Relaxed structures from a DFT study of the reaction O-H* + ZrCp(NMe2)3 → O-Zr(C5H5)(NMe2)2* + HNMe2 (first ligand exchange) on hydroxylated hexagonal La2O3(0001), with 10.0 OH per nm²

They can include metastable forms and reference structures, such as a clean host or a free molecule. Learned potentials proposed many of the starting structures, and made any amorphous part.

A slab (C9H28La36N2O60Zr), relaxed in r2SCAN+rVV10 with the first 45 atoms held:
136
Lattice="11.7859 0 0 -5.893 10.2069 0 0 0 30" pbc="T T F"
O 1.963 1.134 6
O 5.892 1.134 6
O 9.82 1.134 6
O -0.001 4.536 6
O 3.927 4.536 6
O 7.856 4.536 6
O -1.966 7.938 6
O 1.963 7.938 6
O 5.892 7.938 6
La -0.001 2.267 6.603
La 3.928 2.267 6.603
La 7.856 2.267 6.603
La -1.965 5.67 6.603
La 1.963 5.67 6.603
La 5.892 5.67 6.603
La -3.93 9.072 6.603
La -0.001 9.072 6.603
La 3.928 9.072 6.603
O 3.926 0 8.106
O 7.855 0 8.106
O 11.784 0 8.106
O 1.962 3.402 8.106
O 5.891 3.402 8.106
O 9.82 3.402 8.106
O -0.002 6.805 8.106
O 3.926 6.805 8.106
O 7.855 6.805 8.106
La 1.96 1.131 9.585
La 5.888 1.131 9.585
La 9.817 1.131 9.585
La -0.005 4.533 9.585
La 3.924 4.533 9.585
La 7.853 4.533 9.585
La -1.969 7.936 9.585
La 1.96 7.936 9.585
La 5.888 7.936 9.585
O -0.004 2.265 10.241
O 3.924 2.265 10.241
O 7.853 2.265 10.241
O -1.968 5.668 10.241
O 1.96 5.668 10.241
O 5.889 5.668 10.241
O -3.933 9.07 10.241
O -0.004 9.07 10.241
O 3.924 9.07 10.241
O 5.877 1.049 12.024
O 1.895 1.161 12.041
O 9.89 1.175 12.047
O 5.882 7.926 11.958
O 3.97 4.571 12.097
O 7.779 4.572 12.072
O -1.914 7.884 12.117
O 1.941 7.909 12.123
O 0.004 4.564 12.281
La 3.901 2.225 12.677
La 7.861 2.227 12.68
La -2.068 5.633 12.742
La 5.883 5.773 12.731
La -3.966 9.076 12.742
La 0.002 9.067 12.653
La 0 2.244 12.804
La 2.052 5.654 12.774
La 3.989 9.107 12.754
O 5.872 2.82 14.177
O 6.019 9.837 14.219
O 2.475 3.201 14.329
O 9.196 3.272 14.338
O -4.047 7.136 14.29
O 4.04 7.289 14.321
O 3.642 0.138 14.42
O 8.118 0.287 14.427
H 5.861 3.68 14.673
O 0.042 8.685 15.002
O -1.68 5.879 15.097
O 1.747 5.835 15.161
O -0.104 2.323 15.333
O 5.824 5.203 15.259
La 5.892 0.809 15.688
La 1.946 1.307 15.729
La 5.897 7.816 15.704
La 8.047 4.721 15.812
La 9.617 1.445 15.879
La 3.67 4.577 15.915
La -1.994 8.006 15.904
La 2.063 8.016 15.983
La -0.015 4.615 16.103
O 4.133 2.228 16.663
O 7.416 2.483 16.739
O 4.266 9.396 16.73
O -4.063 9.414 16.916
O 0.003 6.881 17.215
O -1.934 3.726 17.342
O 3.855 6.627 17.304
O -3.863 6.693 17.309
O 1.78 3.577 17.361
O 1.385 9.893 17.508
H 4.382 2.067 17.604
H 4.129 9.12 17.641
H 7.521 2.3 17.695
H -4.088 8.82 17.675
O -1.232 9.709 17.686
H -2.105 10.069 17.882
H -0.034 7.2 18.118
H 9.566 3.591 18.249
H 2.029 3.418 18.275
H 7.975 6.512 18.252
H 3.939 6.568 18.26
H 9.341 0.537 18.446
H 4.513 3.791 18.866
Zr 6.306 0.05 19.141
H 6.239 3.437 19.099
H 9.941 1.978 19.316
H 2.86 2.056 19.321
C 9.273 1.101 19.375
N 4.975 1.788 19.379
C 5.239 3.204 19.468
N 7.899 1.45 19.643
H 1.588 7.289 19.564
H -1.107 7.393 19.742
H 3.392 0.463 19.844
C 3.644 1.525 19.893
H 9.715 0.459 20.163
C 1.011 7.967 20.18
C -0.402 8.021 20.269
H 5.151 3.596 20.495
H 8.376 3.166 20.805
H 3.529 1.839 20.944
C 7.863 2.191 20.888
C 1.534 8.946 21.057
H 6.84 2.381 21.21
C -0.743 9.019 21.208
H 2.58 9.16 21.22
H -1.743 9.291 21.508
H 8.372 1.646 21.703
C 0.448 9.588 21.695
H 6.415 0.183 22.414

A slab (C9H28La36N2O60Zr), relaxed in r2SCAN+rVV10 with the first 45 atoms held:
136
Lattice="11.7859 0 0 -5.893 10.2069 0 0 0 30" pbc="T T F"
O 1.963 1.134 6
O 5.892 1.134 6
O 9.82 1.134 6
O -0.001 4.536 6
O 3.927 4.536 6
O 7.856 4.536 6
O -1.966 7.938 6
O 1.963 7.938 6
O 5.892 7.938 6
La -0.001 2.267 6.603
La 3.928 2.267 6.603
La 7.856 2.267 6.603
La -1.965 5.67 6.603
La 1.963 5.67 6.603
La 5.892 5.67 6.603
La -3.93 9.072 6.603
La -0.001 9.072 6.603
La 3.928 9.072 6.603
O 3.926 0 8.106
O 7.855 0 8.106
O 11.784 0 8.106
O 1.962 3.402 8.106
O 5.891 3.402 8.106
O 9.82 3.402 8.106
O -0.002 6.805 8.106
O 3.926 6.805 8.106
O 7.855 6.805 8.106
La 1.96 1.131 9.585
La 5.888 1.131 9.585
La 9.817 1.131 9.585
La -0.005 4.533 9.585
La 3.924 4.533 9.585
La 7.853 4.533 9.585
La -1.969 7.936 9.585
La 1.96 7.936 9.585
La 5.888 7.936 9.585
O -0.004 2.265 10.241
O 3.924 2.265 10.241
O 7.853 2.265 10.241
O -1.968 5.668 10.241
O 1.96 5.668 10.241
O 5.889 5.668 10.241
O -3.933 9.07 10.241
O -0.004 9.07 10.241
O 3.924 9.07 10.241
O 5.874 1.061 12.01
O 1.883 1.156 12.037
O 9.897 1.191 12.042
O 5.886 7.934 11.963
O 3.965 4.574 12.11
O 7.779 4.571 12.088
O -1.901 7.86 12.116
O 1.948 7.913 12.137
O -0.003 4.55 12.229
La 3.893 2.221 12.676
La 7.851 2.216 12.696
La 5.881 5.779 12.738
La -3.944 9.053 12.715
La -0.003 9.084 12.655
La 3.991 9.124 12.743
La -0.001 2.259 12.801
La -2.058 5.619 12.756
La 2.03 5.642 12.757
O 5.817 2.789 14.225
O -5.672 9.911 14.226
O 3.637 0.085 14.345
O 2.422 3.167 14.306
O -4.014 7.091 14.3
O 4.068 7.314 14.299
O 8.162 0.274 14.4
O 9.163 3.248 14.36
H 5.864 3.664 14.693
O 0.063 8.718 14.977
O -1.598 5.82 15.136
O 1.741 5.806 15.141
O 5.826 5.195 15.257
O -0.116 2.388 15.483
La 1.84 1.147 15.578
La 5.86 0.795 15.773
La 8.071 4.751 15.805
La 5.903 7.777 15.756
La 9.568 1.459 15.934
La 3.655 4.551 15.878
La -1.965 7.997 15.879
La 2.133 8.022 15.871
La 0.052 4.647 16.27
O 3.946 2.165 16.664
O 4.431 9.489 16.729
O 7.305 2.576 16.761
O -4.043 9.349 16.875
O 3.904 6.691 17.154
O 0.086 6.989 17.231
O -3.833 6.66 17.337
O 1.736 9.993 17.342
O -1.954 3.697 17.432
O -1.069 9.623 17.548
H 3.752 2.071 17.601
H 4.031 9.302 17.587
H 7.424 2.339 17.687
H -4.037 8.826 17.683
O 2.012 4.046 17.767
H -0.064 7.627 17.939
H 1.058 9.863 18.018
H -1.815 10.008 18.016
H 3.841 6.415 18.085
H 9.549 3.714 18.349
H 8.013 6.533 18.289
H 4.865 3.692 18.447
H 5.799 5.189 18.438
H -0.546 5.665 19.033
C 5.222 4.507 19.087
H 2.987 0.712 19.267
H 4.151 2.063 19.418
Zr 2.22 4.277 19.675
H 5.933 4.057 19.8
N 4.133 5.203 19.752
H 5.321 6.944 19.834
C 3.383 1.491 19.946
C 0.044 5.522 19.925
H 1.376 7.308 19.879
C 1.052 6.406 20.381
N 2.324 2.331 20.457
C 4.68 6.327 20.486
H 1.046 0.667 20.708
H 3.914 0.961 20.753
H -0.717 3.611 20.768
C -0.049 4.457 20.848
H 3.891 6.972 20.869
C 1.463 1.512 21.282
H 5.304 6.008 21.335
C 1.555 5.895 21.604
H 0.627 2.078 21.685
C 0.881 4.693 21.888
H 2.015 1.075 22.128
H 2.333 6.331 22.21
H 1.074 4.05 22.732
